Relaxed structures from a DFT study of the reaction Zn(C2H5)2(g) → ZnC2H5* + C2H5* (dissociative adsorption; ZnC2H5 goes to the N atom and C2H5 to the Ga atom) at two bonded surface atoms (bare Ga and bare N) on clean GaN(10-10)

They can include metastable forms and reference structures, such as a clean host or a free molecule. Learned potentials proposed many of the starting structures, and made any amorphous part.

A slab (C4Ga48H26N48Zn), relaxed in r2SCAN+rVV10 with the first 48 atoms held:
127
Lattice="12.7076 0 0 0 10.3482 0 0 0 27.5" pbc="T T F"
H 0 4.658 6
H 3.177 4.658 6
H 6.354 4.658 6
H 9.531 4.658 6
H 0 9.832 6
H 3.177 9.832 6
H 6.354 9.832 6
H 9.531 9.832 6
H 0 2.281 6.529
H 3.177 2.281 6.529
H 6.354 2.281 6.529
H 9.531 2.281 6.529
H 0 7.455 6.529
H 3.177 7.455 6.529
H 6.354 7.455 6.529
H 9.531 7.455 6.529
Ga 0 0 7.483
Ga 3.177 0 7.483
Ga 6.354 0 7.483
Ga 9.531 0 7.483
N 0 1.949 7.483
N 3.177 1.949 7.483
N 6.354 1.949 7.483
N 9.531 1.949 7.483
Ga 0 5.174 7.483
Ga 3.177 5.174 7.483
Ga 6.354 5.174 7.483
Ga 9.531 5.174 7.483
N 0 7.123 7.483
N 3.177 7.123 7.483
N 6.354 7.123 7.483
N 9.531 7.123 7.483
Ga 1.589 2.587 8.4
Ga 4.765 2.587 8.4
Ga 7.942 2.587 8.4
Ga 11.119 2.587 8.4
N 1.589 4.536 8.4
N 4.765 4.536 8.4
N 7.942 4.536 8.4
N 11.119 4.536 8.4
Ga 1.589 7.761 8.4
Ga 4.765 7.761 8.4
Ga 7.942 7.761 8.4
Ga 11.119 7.761 8.4
N 1.589 9.71 8.4
N 4.765 9.71 8.4
N 7.942 9.71 8.4
N 11.119 9.71 8.4
N 1.594 1.929 10.223
N 4.768 1.921 10.212
N 7.933 1.932 10.224
N 11.117 1.927 10.224
Ga 1.581 5.131 10.236
Ga 4.772 5.138 10.229
Ga 7.943 5.127 10.246
N 1.588 7.095 10.22
N 4.765 7.1 10.22
N 7.944 7.094 10.22
N 11.122 7.097 10.224
Ga 1.587 10.315 10.244
Ga 4.767 10.311 10.243
Ga 7.943 10.317 10.244
Ga 11.119 10.308 10.247
Ga 11.119 5.131 10.252
Ga 0.004 2.584 11.108
Ga 3.201 2.563 11.137
Ga 6.33 2.572 11.147
Ga 9.522 2.584 11.112
N 3.184 4.509 11.129
Ga 0.003 7.762 11.113
Ga 3.174 7.773 11.098
Ga 6.358 7.768 11.099
Ga 9.532 7.762 11.107
N 0.005 4.523 11.175
N 6.343 4.518 11.162
N 9.529 4.522 11.172
N 0.001 9.697 11.165
N 3.175 9.702 11.158
N 6.356 9.699 11.16
N 9.53 9.698 11.165
N 0 1.91 13.002
N 3.198 1.928 12.994
N 6.33 1.931 12.998
N 9.526 1.909 13.007
Ga 3.157 5.112 12.972
Ga 6.368 5.116 13.041
N 0.008 7.079 13.009
N 3.175 7.066 12.982
N 6.357 7.067 12.989
N 9.532 7.078 13
Ga 0.008 5.132 13.103
Ga 9.526 5.13 13.098
Ga 0.005 10.308 13.089
Ga 3.172 10.332 13.079
Ga 6.355 10.335 13.078
Ga 9.53 10.31 13.09
Ga 1.606 2.714 13.625
Ga 7.92 2.711 13.648
Ga 11.117 2.726 13.637
Ga 4.767 7.906 13.596
Ga 7.94 7.903 13.627
Ga 11.122 7.9 13.637
Ga 1.6 7.901 13.653
N 1.619 4.517 13.904
N 4.753 4.51 13.883
N 7.931 4.515 13.905
N 11.122 4.518 13.903
N 1.594 9.695 13.894
N 4.765 9.684 13.863
N 7.937 9.691 13.889
N 11.12 9.691 13.892
Ga 4.761 2.542 14.037
Zn 4.361 5.235 15.548
H 6.829 1.098 15.883
C 4.845 1.998 15.937
H 4.334 1.039 16.053
H 1.838 6.725 16.06
H 3.025 8.057 16.088
H 6.842 2.829 16.288
C 6.292 1.888 16.422
H 4.294 2.723 16.554
C 2.621 7.214 16.659
C 3.712 6.214 17.063
H 6.361 1.638 17.484
H 2.118 7.649 17.528
H 4.527 6.727 17.58
H 3.309 5.477 17.765
